Relaxed structures from a DFT study of the ligand transfer O* + SF4 → O-SF3* + F*, which hands F to a top Co atom (originally bonded to 5 O) on bare CoO(100)

They can include metastable forms and reference structures, such as a clean host or a free molecule. Learned potentials proposed many of the starting structures, and made any amorphous part.

A slab (64 Co and 64 O atoms), relaxed in r2SCAN+rVV10 with the first 32 atoms held:
128
Lattice="11.9444 0 0 2.9861 11.9028 0 0 0 22.5" pbc="T T F"
Co 1.493 1.45 6.023
Co 4.479 1.45 6.024
Co 7.465 1.45 6.023
Co 10.451 1.45 6.024
O 2.986 2.96 6
O 5.972 2.96 6
O 8.958 2.96 6
O 11.944 2.96 6
Co 1.493 4.425 6.023
Co 4.479 4.425 6.024
Co 7.465 4.425 6.024
Co 10.452 4.425 6.024
O 2.986 5.935 6
O 5.972 5.935 6
O 8.958 5.935 6
O 11.944 5.935 6
Co 4.479 7.401 6.023
Co 7.465 7.401 6.024
Co 10.451 7.401 6.024
Co 13.438 7.401 6.024
O 2.986 8.911 6
O 5.972 8.911 6
O 8.958 8.911 6
O 11.944 8.911 6
Co 4.479 10.377 6.023
Co 7.465 10.377 6.024
Co 10.451 10.377 6.023
Co 13.438 10.377 6.024
O 2.986 11.887 6
O 5.972 11.887 6
O 8.958 11.887 6
O 11.944 11.887 6
Co 2.986 0.023 8.099
Co 5.973 0.022 8.099
Co 8.958 0.023 8.1
Co 11.945 0.023 8.099
O 1.493 1.515 8.119
O 4.48 1.515 8.119
O 7.465 1.515 8.119
O 10.451 1.515 8.119
Co 2.986 2.999 8.1
Co 5.972 2.999 8.1
Co 8.958 2.999 8.099
Co 11.944 2.999 8.099
O 1.493 4.489 8.119
O 4.479 4.488 8.119
O 7.465 4.488 8.119
O 10.451 4.489 8.119
Co 2.986 5.975 8.099
Co 5.972 5.975 8.099
Co 8.958 5.975 8.1
Co 11.944 5.974 8.099
O 4.479 7.465 8.119
O 7.465 7.466 8.119
O 10.451 7.465 8.119
O 13.437 7.465 8.119
Co 5.972 8.95 8.1
Co 2.986 8.95 8.1
Co 8.958 8.95 8.1
Co 11.945 8.95 8.1
O 4.479 10.441 8.118
O 7.466 10.442 8.119
O 10.451 10.442 8.119
O 13.437 10.442 8.118
O 2.987 0.028 10.208
O 5.972 0.028 10.208
O 8.957 0.028 10.208
O 11.945 0.028 10.208
Co 1.493 1.518 10.227
Co 4.479 1.519 10.226
Co 7.465 1.519 10.227
Co 10.451 1.519 10.226
O 2.986 3.003 10.208
O 5.972 3.003 10.208
O 8.958 3.003 10.209
O 11.945 3.003 10.208
Co 1.493 4.495 10.227
Co 4.479 4.494 10.227
Co 7.465 4.495 10.227
Co 10.451 4.494 10.228
O 2.987 5.978 10.208
O 5.971 5.978 10.208
O 8.959 5.979 10.208
O 11.944 5.978 10.208
Co 4.479 7.47 10.227
Co 7.465 7.47 10.227
Co 10.452 7.471 10.226
Co 13.437 7.47 10.227
O 2.987 8.954 10.208
O 5.972 8.954 10.208
O 8.959 8.956 10.208
O 11.945 8.955 10.208
Co 4.479 10.446 10.226
Co 7.466 10.445 10.227
Co 10.452 10.446 10.228
Co 13.437 10.446 10.227
Co 2.986 0.092 12.302
Co 5.971 0.092 12.302
Co 8.958 0.093 12.303
Co 11.943 0.092 12.302
O 1.493 1.557 12.327
O 4.479 1.558 12.326
O 7.465 1.558 12.328
O 10.451 1.558 12.327
Co 2.985 3.068 12.303
Co 5.972 3.068 12.303
Co 8.957 3.068 12.303
Co 11.944 3.068 12.302
O 1.493 4.533 12.327
O 4.478 4.532 12.327
O 7.464 4.534 12.327
O 10.451 4.533 12.327
Co 2.986 6.044 12.303
Co 5.973 6.044 12.303
Co 8.959 6.044 12.302
Co 11.945 6.044 12.302
O 4.48 7.509 12.328
O 7.466 7.51 12.326
O 10.452 7.509 12.326
O 13.438 7.509 12.326
Co 2.986 9.02 12.302
Co 5.972 9.019 12.302
Co 8.959 9.019 12.303
Co 11.944 9.019 12.303
O 4.48 10.485 12.326
O 7.465 10.485 12.327
O 10.451 10.485 12.327
O 13.437 10.485 12.327

A slab (64 Co, 4 F, 64 O and 1 S atoms), relaxed in r2SCAN+rVV10 with the first 32 atoms held:
133
Lattice="11.9444 0 0 2.9861 11.9028 0 0 0 22.5" pbc="T T F"
Co 1.493 1.45 6.023
Co 4.479 1.45 6.024
Co 7.465 1.45 6.023
Co 10.451 1.45 6.024
O 2.986 2.96 6
O 5.972 2.96 6
O 8.958 2.96 6
O 11.944 2.96 6
Co 1.493 4.425 6.023
Co 4.479 4.425 6.024
Co 7.465 4.425 6.024
Co 10.452 4.425 6.024
O 2.986 5.935 6
O 5.972 5.935 6
O 8.958 5.935 6
O 11.944 5.935 6
Co 4.479 7.401 6.023
Co 7.465 7.401 6.024
Co 10.451 7.401 6.024
Co 13.438 7.401 6.024
O 2.986 8.911 6
O 5.972 8.911 6
O 8.958 8.911 6
O 11.944 8.911 6
Co 4.479 10.377 6.023
Co 7.465 10.377 6.024
Co 10.451 10.377 6.023
Co 13.438 10.377 6.024
O 2.986 11.887 6
O 5.972 11.887 6
O 8.958 11.887 6
O 11.944 11.887 6
Co 2.983 0.025 8.099
Co 5.972 0.024 8.096
Co 8.958 0.024 8.096
Co 11.948 0.025 8.099
O 1.493 1.527 8.127
O 4.469 1.524 8.124
O 7.465 1.514 8.112
O 10.461 1.523 8.124
Co 2.981 3.002 8.114
Co 5.969 2.999 8.099
Co 8.961 2.999 8.099
Co 11.95 3.002 8.115
O 1.493 4.492 8.11
O 4.464 4.491 8.129
O 7.465 4.487 8.112
O 10.466 4.49 8.13
Co 2.981 5.975 8.113
Co 5.969 5.97 8.095
Co 8.961 5.97 8.096
Co 11.95 5.975 8.113
O 4.469 7.458 8.121
O 7.465 7.462 8.11
O 10.461 7.457 8.121
O 13.438 7.458 8.13
Co 5.971 8.949 8.093
Co 8.959 8.948 8.093
Co 2.984 8.951 8.096
Co 11.946 8.951 8.096
O 4.479 10.443 8.112
O 7.464 10.445 8.11
O 10.451 10.438 8.109
O 13.438 10.443 8.114
O 2.986 0.031 10.201
O 5.975 0.022 10.194
O 8.955 0.021 10.193
O 11.946 0.031 10.2
Co 1.493 1.534 10.241
Co 4.476 1.52 10.219
Co 7.465 1.513 10.22
Co 10.454 1.518 10.22
O 5.972 2.997 10.201
O 8.96 2.996 10.201
Co 1.491 4.529 10.217
Co 4.462 4.491 10.233
Co 7.465 4.488 10.216
Co 10.468 4.491 10.233
O 5.973 5.972 10.192
O 8.957 5.972 10.193
Co 4.478 7.468 10.214
Co 7.465 7.47 10.209
Co 10.453 7.467 10.215
Co 13.437 7.474 10.238
O 2.994 8.959 10.195
O 5.977 8.957 10.186
O 8.953 8.954 10.188
O 11.937 8.958 10.197
Co 4.482 10.446 10.218
Co 7.465 10.446 10.213
Co 10.449 10.441 10.215
Co 13.437 10.445 10.216
O 2.947 3.047 10.282
O 11.985 3.048 10.283
O 2.954 5.967 10.282
O 11.975 5.968 10.284
Co 2.983 0.06 12.295
Co 5.993 0.073 12.297
Co 8.939 0.07 12.296
Co 11.946 0.058 12.295
O 1.493 1.54 12.308
O 4.52 1.494 12.294
O 10.411 1.493 12.294
O 7.466 1.569 12.322
Co 5.981 3.064 12.291
Co 8.949 3.065 12.292
O 4.474 4.518 12.289
O 7.465 4.534 12.321
O 10.455 4.519 12.29
Co 5.987 6.036 12.28
Co 8.942 6.038 12.28
O 4.525 7.542 12.281
O 7.465 7.498 12.302
O 10.405 7.547 12.284
O 13.437 7.5 12.294
Co 2.98 9.007 12.29
Co 5.982 9.017 12.291
Co 8.947 9.021 12.292
Co 11.951 9.011 12.291
O 4.477 10.478 12.317
O 7.464 10.467 12.311
O 10.454 10.487 12.322
O 13.438 10.464 12.306
Co 3.076 2.933 12.435
Co 11.854 2.932 12.436
Co 3.079 6.103 12.435
Co 11.849 6.105 12.437
O 1.493 4.534 12.975
F 2.806 3.25 14.467
F 12.122 3.252 14.467
S 1.493 4.541 14.535
F 2.775 5.838 14.478
F 12.157 5.841 14.478

A slab (64 Co, 4 F, 64 O and 1 S atoms), relaxed in r2SCAN+rVV10 with the first 32 atoms held:
133
Lattice="11.9444 0 0 2.9861 11.9028 0 0 0 22.5" pbc="T T F"
Co 1.493 1.45 6.023
Co 4.479 1.45 6.024
Co 7.465 1.45 6.023
Co 10.451 1.45 6.024
O 2.986 2.96 6
O 5.972 2.96 6
O 8.958 2.96 6
O 11.944 2.96 6
Co 1.493 4.425 6.023
Co 4.479 4.425 6.024
Co 7.465 4.425 6.024
Co 10.452 4.425 6.024
O 2.986 5.935 6
O 5.972 5.935 6
O 8.958 5.935 6
O 11.944 5.935 6
Co 4.479 7.401 6.023
Co 7.465 7.401 6.024
Co 10.451 7.401 6.024
Co 13.438 7.401 6.024
O 2.986 8.911 6
O 5.972 8.911 6
O 8.958 8.911 6
O 11.944 8.911 6
Co 4.479 10.377 6.023
Co 7.465 10.377 6.024
Co 10.451 10.377 6.023
Co 13.438 10.377 6.024
O 2.986 11.887 6
O 5.972 11.887 6
O 8.958 11.887 6
O 11.944 11.887 6
Co 0.005 0.024 8.1
Co 2.981 0.026 8.102
Co 5.974 0.031 8.091
Co 8.962 0.017 8.093
O 1.503 1.516 8.123
O 4.474 1.518 8.123
O 7.469 1.513 8.104
O 10.454 1.501 8.106
Co 2.989 2.998 8.127
Co 5.97 3 8.097
Co 8.961 2.997 8.091
Co 11.944 2.995 8.093
O 1.515 4.496 8.121
O 4.463 4.499 8.13
O 7.456 4.497 8.115
O 10.45 4.489 8.107
Co 2.988 5.979 8.121
Co 5.969 5.979 8.103
Co 8.956 5.974 8.097
Co 11.942 5.979 8.092
O 4.475 7.471 8.106
O 7.465 7.473 8.113
O 10.446 7.473 8.104
O 13.459 7.467 8.145
Co 5.96 8.947 8.097
Co 11.95 8.942 8.104
Co 2.987 8.95 8.119
Co 8.954 8.952 8.092
O 4.471 10.435 8.13
O 7.451 10.44 8.116
O 10.448 10.438 8.114
O 13.447 10.429 8.127
O 0.016 0.012 10.21
O 3.005 0.017 10.216
O 5.988 0.038 10.19
O 8.966 0.024 10.192
Co 1.502 1.524 10.238
Co 4.479 1.537 10.24
Co 7.477 1.521 10.208
Co 10.454 1.507 10.21
O 5.99 2.993 10.186
O 8.961 3.002 10.181
O 11.928 2.967 10.171
Co 1.468 4.488 10.19
Co 4.486 4.5 10.224
Co 7.463 4.494 10.212
Co 10.444 4.487 10.217
O 5.96 6.041 10.223
O 8.94 5.989 10.202
O 11.898 5.995 10.163
Co 4.406 7.443 10.222
Co 7.445 7.477 10.22
Co 10.43 7.477 10.209
O 5.907 8.909 10.209
O 11.938 8.947 10.204
O 8.932 8.965 10.202
Co 4.474 10.44 10.244
Co 13.447 10.436 10.224
Co 7.491 10.478 10.188
Co 10.46 10.452 10.213
O 2.982 3.006 10.299
O 3.016 6.007 10.325
Co 13.448 7.434 10.278
O 3.011 8.934 10.31
O 1.257 4.52 12.159
O 4.639 4.566 12.205
Co 6.154 9.136 12.201
Co 2.993 0.072 12.314
Co 6.01 0.115 12.299
Co 8.962 0.106 12.298
Co 11.946 0.071 12.297
O 1.478 1.477 12.341
O 4.499 1.53 12.348
O 7.475 1.562 12.31
O 10.449 1.565 12.316
Co 11.898 3.039 12.299
Co 5.969 3.051 12.302
Co 8.972 3.057 12.298
O 7.532 4.501 12.294
O 10.399 4.544 12.308
Co 8.957 6.043 12.294
Co 11.877 6.058 12.28
O 10.402 7.521 12.331
O 13.388 7.498 12.332
O 7.39 7.557 12.315
Co 9.011 9.033 12.297
Co 11.941 9.014 12.289
O 4.555 10.378 12.323
O 7.56 10.535 12.307
O 10.485 10.488 12.312
O 13.428 10.538 12.303
Co 6.092 5.922 12.387
Co 2.857 9.028 12.445
Co 2.972 2.947 12.459
Co 2.856 5.596 12.611
O 4.26 7.289 13.048
F 2.913 4.129 14.029
F 5.866 6.39 14.51
S 4.645 7.669 14.463
F 3.281 8.874 14.503
F 3.742 6.752 15.368

A slab (64 Co, 4 F, 64 O and 1 S atoms), relaxed in r2SCAN+rVV10 with the first 32 atoms held:
133
Lattice="11.9444 0 0 2.9861 11.9028 0 0 0 22.5" pbc="T T F"
Co 1.493 1.45 6.023
Co 4.479 1.45 6.024
Co 7.465 1.45 6.023
Co 10.451 1.45 6.024
O 2.986 2.96 6
O 5.972 2.96 6
O 8.958 2.96 6
O 11.944 2.96 6
Co 1.493 4.425 6.023
Co 4.479 4.425 6.024
Co 7.465 4.425 6.024
Co 10.452 4.425 6.024
O 2.986 5.935 6
O 5.972 5.935 6
O 8.958 5.935 6
O 11.944 5.935 6
Co 4.479 7.401 6.023
Co 7.465 7.401 6.024
Co 10.451 7.401 6.024
Co 13.438 7.401 6.024
O 2.986 8.911 6
O 5.972 8.911 6
O 8.958 8.911 6
O 11.944 8.911 6
Co 4.479 10.377 6.023
Co 7.465 10.377 6.024
Co 10.451 10.377 6.023
Co 13.438 10.377 6.024
O 2.986 11.887 6
O 5.972 11.887 6
O 8.958 11.887 6
O 11.944 11.887 6
Co 2.988 0.023 8.101
Co 5.964 0.026 8.096
Co 8.962 0.018 8.093
Co 11.948 0.024 8.098
O 1.505 1.527 8.126
O 4.467 1.526 8.126
O 7.457 1.521 8.119
O 10.454 1.516 8.111
Co 2.992 3.003 8.119
Co 5.965 3.003 8.097
Co 8.958 3 8.096
Co 11.951 3 8.101
O 1.517 4.492 8.142
O 4.479 4.496 8.109
O 7.454 4.493 8.124
O 10.454 4.484 8.113
Co 2.989 5.98 8.118
Co 5.966 5.973 8.119
Co 8.954 5.972 8.095
Co 11.948 5.969 8.099
O 4.477 7.45 8.14
O 7.448 7.453 8.125
O 10.446 7.458 8.107
O 13.452 7.457 8.114
Co 5.969 8.948 8.101
Co 8.953 8.946 8.097
Co 2.994 8.953 8.098
Co 11.939 8.952 8.086
O 4.486 10.446 8.114
O 7.466 10.442 8.114
O 13.442 10.44 8.105
O 10.44 10.451 8.103
O 2.998 0.03 10.21
O 8.972 0.019 10.187
O 11.949 0.027 10.193
O 5.973 0.052 10.203
Co 1.504 1.516 10.226
Co 4.485 1.532 10.244
Co 7.484 1.497 10.199
Co 10.463 1.51 10.219
O 8.947 2.985 10.197
O 11.954 2.992 10.203
O 5.911 3.07 10.214
Co 7.454 4.502 10.23
Co 10.45 4.493 10.211
Co 4.42 4.553 10.215
O 8.944 5.972 10.196
O 11.934 5.965 10.19
Co 7.455 7.463 10.227
Co 10.451 7.467 10.213
Co 13.428 7.473 10.184
O 2.993 8.968 10.191
O 5.984 8.953 10.197
O 8.953 8.957 10.191
O 11.915 8.975 10.154
Co 4.482 10.44 10.224
Co 7.467 10.442 10.222
Co 10.442 10.445 10.207
Co 13.441 10.431 10.216
O 3.033 3.035 10.305
Co 1.512 4.499 10.256
O 5.935 5.947 10.312
O 3.006 5.97 10.336
Co 4.472 7.468 10.26
Co 6.152 2.859 12.206
O 13.329 7.638 12.174
Co 5.987 0.037 12.315
Co 3.003 0.058 12.303
Co 9.016 0.059 12.296
Co 11.954 0.065 12.305
O 1.501 1.477 12.305
O 7.553 1.455 12.306
O 4.562 1.587 12.335
O 10.486 1.581 12.334
Co 9.031 3.055 12.29
Co 11.941 3.069 12.286
O 7.431 4.433 12.306
O 1.477 4.477 12.306
O 10.448 4.554 12.302
Co 8.986 6.032 12.284
Co 11.969 6.061 12.306
O 4.503 7.514 12.3
O 7.509 7.516 12.3
O 10.439 7.492 12.298
Co 2.974 8.993 12.315
Co 5.956 9.009 12.298
Co 8.96 8.999 12.294
Co 11.907 9.036 12.284
O 4.477 10.462 12.31
O 7.459 10.484 12.322
O 10.44 10.462 12.305
O 13.449 10.513 12.314
Co 6.039 6.1 12.446
Co 2.886 2.96 12.484
Co 2.817 6.186 12.572
O 4.362 4.617 13.108
F 2.502 6.463 14.353
F 3.465 2.987 14.528
S 4.839 4.156 14.475
F 6.03 5.511 14.485
F 4.098 4.93 15.599
